Relaxed structures: Pt3In2 with Ga on 1 of 8 In sites

The cell and atoms relaxed within their starting symmetry. The learned potential PET-MAD chose the sites of any additives.

The crystal (GaIn7Pt12), relaxed in r2SCAN:
{"group": "P-6m2", "cell": {"a": 5.603, "c": 13.676}, "sites": [["Ga", "1a", 0, 0, 0], ["In", "1b", 0, 0, 0.5], ["In", "1c", "1/3", "2/3", 0], ["In", "1f", "2/3", "1/3", 0.5], ["In", "2h", "1/3", "2/3", 0.328], ["In", "2i", "2/3", "1/3", 0.1639], ["Pt", "6n", 0.1631, 0.3262, 0.1534], ["Pt", "6n", 0.3314, 0.1657, 0.3388]]}
